Relaxed crystal structures

LaScCo4B4 (P4/mmm), relaxed in r2SCAN:
{"group": "P4/mmm", "cell": {"a": 3.518, "c": 9.377}, "sites": [["La", "1a", 0, 0, 0], ["Sc", "1d", 0.5, 0.5, 0.5], ["Co", "4i", 0, 0.5, 0.2799], ["B", "2g", 0, 0, 0.3916], ["B", "2h", 0.5, 0.5, 0.1881]]}

LaThBe4B4 (P4/mmm), relaxed in r2SCAN:
{"group": "P4/mmm", "cell": {"a": 3.744, "c": 8.468}, "sites": [["La", "1a", 0, 0, 0], ["Th", "1d", 0.5, 0.5, 0.5], ["Be", "4i", 0, 0.5, 0.2493], ["B", "2g", 0, 0, 0.3871], ["B", "2h", 0.5, 0.5, 0.117]]}

LaThBe4C4 (P4/mmm), relaxed in r2SCAN:
{"group": "P4/mmm", "cell": {"a": 3.245, "c": 10.121}, "sites": [["La", "1a", 0, 0, 0], ["Th", "1d", 0.5, 0.5, 0.5], ["Be", "4i", 0, 0.5, 0.2522], ["C", "2g", 0, 0, 0.3552], ["C", "2h", 0.5, 0.5, 0.1626]]}

LaThH8 (P4/mmm), relaxed in PBE:
{"group": "P4/mmm", "cell": {"a": 3.736, "c": 6.344}, "sites": [["La", "1a", 0, 0, 0], ["Th", "1d", 0.5, 0.5, 0.5], ["H", "4i", 0, 0.5, 0.2794], ["H", "2g", 0, 0, 0.4252], ["H", "2h", 0.5, 0.5, 0.1425]]}

CaLaBe4Si4 (P4/mmm), relaxed in r2SCAN:
{"group": "P4/mmm", "cell": {"a": 4.03, "c": 9.627}, "sites": [["La", "1a", 0, 0, 0], ["Ca", "1d", 0.5, 0.5, 0.5], ["Be", "4i", 0, 0.5, 0.2536], ["Si", "2g", 0, 0, 0.375], ["Si", "2h", 0.5, 0.5, 0.1276]]}

LaPd2H7 (P4/mmm), relaxed in PBE:
{"group": "P4/mmm", "cell": {"a": 3.881, "c": 6.656}, "sites": [["La", "1a", 0, 0, 0], ["H", "1d", 0.5, 0.5, 0.5], ["H", "4i", 0, 0.5, 0.2397], ["H", "2g", 0, 0, 0.444], ["Pd", "2h", 0.5, 0.5, 0.237]]}

CaLaCo4B4 (P4/mmm), relaxed in r2SCAN:
{"group": "P4/mmm", "cell": {"a": 3.567, "c": 10.045}, "sites": [["La", "1a", 0, 0, 0], ["Ca", "1d", 0.5, 0.5, 0.5], ["Co", "4i", 0, 0.5, 0.2564], ["B", "2g", 0, 0, 0.3356], ["B", "2h", 0.5, 0.5, 0.1734]]}

NaLaCo4B4 (P4/mmm), relaxed in r2SCAN:
{"group": "P4/mmm", "cell": {"a": 3.575, "c": 10.099}, "sites": [["La", "1a", 0, 0, 0], ["Na", "1d", 0.5, 0.5, 0.5], ["Co", "4i", 0, 0.5, 0.2536], ["B", "2g", 0, 0, 0.3236], ["B", "2h", 0.5, 0.5, 0.1724]]}

LaYFe4B4 (P4/mmm), relaxed in r2SCAN:
{"group": "P4/mmm", "cell": {"a": 3.527, "c": 10.341}, "sites": [["La", "1a", 0, 0, 0], ["Y", "1d", 0.5, 0.5, 0.5], ["Fe", "4i", 0, 0.5, 0.2635], ["B", "2g", 0, 0, 0.3633], ["B", "2h", 0.5, 0.5, 0.1671]]}

LaYFe4B4 (P4/mmm), relaxed in PBE:
{"group": "P4/mmm", "cell": {"a": 3.639, "c": 9.821}, "sites": [["La", "1a", 0, 0, 0], ["Y", "1d", 0.5, 0.5, 0.5], ["Fe", "4i", 0, 0.5, 0.2614], ["B", "2g", 0, 0, 0.3456], ["B", "2h", 0.5, 0.5, 0.1793]]}

CaLaBe4C4 (P4/mmm), relaxed in r2SCAN:
{"group": "P4/mmm", "cell": {"a": 3.232, "c": 9.816}, "sites": [["La", "1a", 0, 0, 0], ["Ca", "1d", 0.5, 0.5, 0.5], ["Be", "4i", 0, 0.5, 0.2654], ["C", "2g", 0, 0, 0.3605], ["C", "2h", 0.5, 0.5, 0.1668]]}

LiLaBe4C4 (P4/mmm), relaxed in r2SCAN:
{"group": "P4/mmm", "cell": {"a": 3.154, "c": 9.077}, "sites": [["La", "1a", 0, 0, 0], ["Li", "1d", 0.5, 0.5, 0.5], ["Be", "4i", 0, 0.5, 0.2896], ["C", "2g", 0, 0, 0.4234], ["C", "2h", 0.5, 0.5, 0.1911]]}

LaScBe4C4 (P4/mmm), relaxed in r2SCAN:
{"group": "P4/mmm", "cell": {"a": 3.208, "c": 9.157}, "sites": [["La", "1a", 0, 0, 0], ["Sc", "1d", 0.5, 0.5, 0.5], ["Be", "4i", 0, 0.5, 0.2826], ["C", "2g", 0, 0, 0.4137], ["C", "2h", 0.5, 0.5, 0.189]]}

LaYBe4C4 (P4/mmm), relaxed in r2SCAN:
{"group": "P4/mmm", "cell": {"a": 3.304, "c": 9.259}, "sites": [["La", "1a", 0, 0, 0], ["Y", "1d", 0.5, 0.5, 0.5], ["Be", "4i", 0, 0.5, 0.277], ["C", "2g", 0, 0, 0.4076], ["C", "2h", 0.5, 0.5, 0.187]]}
